Relaxed structures: Fm-3m YH2(111) on P63/mmc MoSe2(0001)

7 cells of YH2(111) on 9 of MoSe2(0001), with [3-1-2] along [11-20]; the film is strained by +2.2% and +2.2% in the plane and −0.6% along its normal. The learned potential PET-MAD placed the film on the substrate, for up to three pairs of terminations. DFT then relaxed up to 6 Å on each side of the interface, with the rest of the substrate held and the rest of the film rigid, and the same atoms of each slab alone.

The interface (56 H, 36 Mo, 72 Se and 28 Y atoms), relaxed in r2SCAN+rVV10:
192
Lattice="9.9299 0 0 -4.9649 8.5995 0 0 0 50.4" pbc="T T F"
Se 1.66 0.955 7.414
Se 4.97 0.955 7.414
Se 8.28 0.955 7.414
Se 0.005 3.822 7.414
Se 3.315 3.822 7.414
Se 6.625 3.822 7.414
Se -1.65 6.688 7.414
Se 1.66 6.688 7.414
Se 4.97 6.688 7.414
Mo 0.003 1.91 9.068
Mo 3.313 1.91 9.068
Mo 6.623 1.91 9.068
Mo -1.652 4.777 9.068
Mo 1.658 4.777 9.068
Mo 4.968 4.777 9.068
Mo -3.307 7.643 9.068
Mo 0.003 7.643 9.068
Mo 3.313 7.643 9.068
Se 1.657 0.954 10.717
Se 4.967 0.954 10.717
Se 8.277 0.954 10.717
Se 0.002 3.82 10.717
Se 3.312 3.82 10.717
Se 6.622 3.82 10.717
Se -1.653 6.687 10.717
Se 1.657 6.687 10.717
Se 4.967 6.687 10.717
Se 0 1.911 14.002
Se 3.31 1.911 14.002
Se 6.62 1.911 14.002
Se -1.655 4.777 14.002
Se 1.655 4.777 14.002
Se 4.965 4.777 14.002
Se -3.31 7.644 14.002
Se 0 7.644 14.002
Se 3.31 7.644 14.002
Mo 1.655 0.956 15.661
Mo 4.965 0.956 15.661
Mo 8.275 0.956 15.661
Mo 0 3.822 15.661
Mo 3.31 3.822 15.661
Mo 6.62 3.822 15.661
Mo -1.655 6.689 15.661
Mo 1.655 6.689 15.661
Mo 4.965 6.689 15.661
Se 0 1.911 17.321
Se 3.31 1.911 17.321
Se 6.62 1.911 17.321
Se -1.655 4.777 17.321
Se 1.655 4.777 17.321
Se 4.965 4.777 17.321
Se -3.31 7.644 17.321
Se 0 7.644 17.321
Se 3.31 7.644 17.321
Se 1.655 0.956 20.565
Se 4.965 0.956 20.565
Se 8.275 0.956 20.565
Se 0 3.822 20.565
Se 3.31 3.822 20.565
Se 6.62 3.822 20.565
Se -1.655 6.689 20.565
Se 1.655 6.689 20.565
Se 4.965 6.689 20.565
Mo 0 1.911 22.224
Mo 3.31 1.911 22.224
Mo 6.62 1.911 22.224
Mo -1.655 4.777 22.224
Mo 1.655 4.777 22.224
Mo 4.965 4.777 22.224
Mo -3.31 7.644 22.224
Mo 0 7.644 22.224
Mo 3.31 7.644 22.224
Se 1.655 0.956 23.884
Se 4.965 0.956 23.884
Se 8.275 0.956 23.884
Se 0 3.822 23.884
Se 3.31 3.822 23.884
Se 6.62 3.822 23.884
Se -1.655 6.689 23.884
Se 1.655 6.689 23.884
Se 4.965 6.689 23.884
Se 3.29 1.901 27.045
Se 1.674 4.817 27.037
Se 5.004 4.754 27.045
Se -0.026 1.931 27.078
Se 6.64 1.886 27.079
Se -1.63 4.78 27.065
Se -3.308 7.642 27.062
Se 0.018 7.67 27.064
Se 3.35 7.671 27.073
Mo 1.618 0.965 28.714
Mo 4.949 0.979 28.724
Mo 3.316 3.826 28.674
Mo 6.654 3.788 28.719
Mo 0.044 3.859 28.716
Mo -1.637 6.701 28.716
Mo 1.696 6.727 28.711
Mo 4.982 6.654 28.715
Mo 8.281 0.957 28.762
Se 3.248 1.931 30.372
Se 6.582 1.899 30.441
Se 0.018 1.98 30.424
Se 4.984 4.716 30.369
Se -1.628 4.808 30.383
Se 1.718 4.833 30.377
Se -3.296 7.633 30.378
Se 3.376 7.604 30.431
Se 0.003 7.657 30.383
H 0.604 0.605 32.812
H 7.699 3.116 32.794
H -1.549 6.781 32.779
H 1.964 8.028 32.821
H 4.189 1.869 32.941
H 4.828 5.617 32.944
H 1.265 4.286 33.027
Y 8.392 1.048 33.149
Y 2.032 2.252 33.236
Y 5.558 3.541 33.221
Y 2.684 5.965 33.218
Y -0.864 4.739 33.285
Y -3.65 7.21 33.306
Y -0.122 8.395 33.284
H 6.287 1.477 33.939
H -0.124 2.654 33.938
H 3.43 3.921 33.918
H 4.105 7.618 33.94
H 2.726 0.235 33.966
H -2.961 5.146 33.962
H 0.582 6.368 33.954
H 8.392 1.05 35.385
H 2.017 2.28 35.445
H 5.558 3.513 35.436
H 2.713 5.959 35.433
H -0.815 4.722 35.486
H -3.676 7.191 35.505
H -0.111 8.431 35.486
Y 2.719 0.226 36.223
Y 6.278 1.468 36.199
Y -0.121 2.671 36.203
Y 3.436 3.922 36.214
Y -2.943 5.15 36.222
Y 0.587 6.385 36.222
Y 4.128 7.612 36.203
H 0.584 0.636 36.924
H 4.139 1.878 36.919
H 7.689 3.096 36.921
H 1.298 4.323 36.914
H 4.842 5.561 36.919
H -1.538 6.786 36.941
H 2.002 8.022 36.92
H 2.723 0.227 38.439
H 6.269 1.456 38.439
H -0.114 2.684 38.439
H 3.432 3.913 38.439
H -2.951 5.141 38.439
H 0.595 6.37 38.439
H 4.141 7.598 38.439
Y 0.597 0.637 39.165
Y 4.144 1.865 39.165
Y 7.69 3.094 39.165
Y 1.307 4.322 39.165
Y 4.853 5.551 39.165
Y -1.53 6.779 39.165
Y 2.016 8.008 39.165
H 8.398 1.045 39.909
H 2.014 2.274 39.909
H 5.561 3.502 39.909
H -0.823 4.731 39.909
H 2.723 5.959 39.909
H -3.66 7.188 39.909
H -0.114 8.416 39.909
H 0.597 0.635 41.465
H 4.144 1.863 41.465
H 7.69 3.092 41.465
H 1.307 4.32 41.465
H 4.853 5.549 41.465
H -1.53 6.777 41.465
H 2.016 8.006 41.465
Y 8.401 1.047 42.097
Y 2.018 2.275 42.097
Y 5.564 3.504 42.097
Y -0.82 4.732 42.097
Y 2.727 5.961 42.097
Y -3.657 7.189 42.097
Y -0.11 8.418 42.097
H 2.721 0.229 42.997
H 6.267 1.458 42.997
H -0.116 2.686 42.997
H 3.43 3.914 42.997
H -2.953 5.143 42.997
H 0.593 6.372 42.997
H 4.139 7.6 42.997

The strained slab of Fm-3m YH2(111) alone (56 H and 28 Y atoms), relaxed in r2SCAN+rVV10:
84
Lattice="9.9299 0 0 -4.9649 8.5995 0 0 0 24" pbc="T T F"
H 0.591 0.655 6.726
H 4.137 1.883 6.726
H 7.684 3.112 6.726
H 1.3 4.34 6.726
H 4.846 5.569 6.726
H -1.537 6.797 6.726
H 2.009 8.026 6.726
Y 8.393 1.066 7.644
Y 2.01 2.295 7.644
Y 5.556 3.523 7.644
Y -0.827 4.752 7.644
Y 2.719 5.98 7.644
Y -3.664 7.209 7.644
Y -0.118 8.437 7.644
H 2.718 0.246 8.222
H 6.264 1.474 8.222
H -0.119 2.703 8.222
H 3.427 3.931 8.222
H -2.957 5.16 8.222
H 0.59 6.388 8.222
H 4.136 7.617 8.222
H 8.392 1.059 9.806
H 2.009 2.287 9.806
H 5.555 3.516 9.806
H -0.829 4.744 9.806
H 2.718 5.973 9.806
H -3.666 7.201 9.806
H -0.119 8.43 9.806
Y 2.716 0.24 10.505
Y 6.262 1.469 10.505
Y -0.122 2.697 10.505
Y 3.425 3.926 10.505
Y -2.959 5.154 10.505
Y 0.588 6.383 10.505
Y 4.134 7.611 10.505
H 0.585 0.656 11.263
H 4.132 1.884 11.263
H 7.678 3.113 11.263
H 1.295 4.341 11.263
H 4.841 5.57 11.263
H -1.543 6.798 11.263
H 2.004 8.027 11.263
H 2.724 0.24 12.761
H 6.27 1.468 12.761
H -0.113 2.697 12.761
H 3.433 3.925 12.761
H -2.95 5.154 12.761
H 0.596 6.382 12.761
H 4.142 7.611 12.761
Y 0.598 0.65 13.486
Y 4.145 1.878 13.486
Y 7.691 3.107 13.486
Y 1.307 4.335 13.486
Y 4.854 5.564 13.486
Y -1.53 6.792 13.486
Y 2.017 8.021 13.486
H 8.399 1.058 14.23
H 2.015 2.287 14.23
H 5.561 3.515 14.23
H -0.822 4.744 14.23
H 2.724 5.972 14.23
H -3.659 7.201 14.23
H -0.113 8.429 14.23
H 0.598 0.647 15.786
H 4.145 1.876 15.786
H 7.691 3.104 15.786
H 1.308 4.333 15.786
H 4.854 5.561 15.786
H -1.53 6.79 15.786
H 2.017 8.018 15.786
Y 8.402 1.06 16.418
Y 2.018 2.288 16.418
Y 5.565 3.517 16.418
Y -0.819 4.745 16.418
Y 2.728 5.974 16.418
Y -3.656 7.202 16.418
Y -0.11 8.431 16.418
H 2.722 0.242 17.318
H 6.268 1.47 17.318
H -0.115 2.699 17.318
H 3.431 3.927 17.318
H -2.953 5.156 17.318
H 0.594 6.384 17.318
H 4.14 7.613 17.318
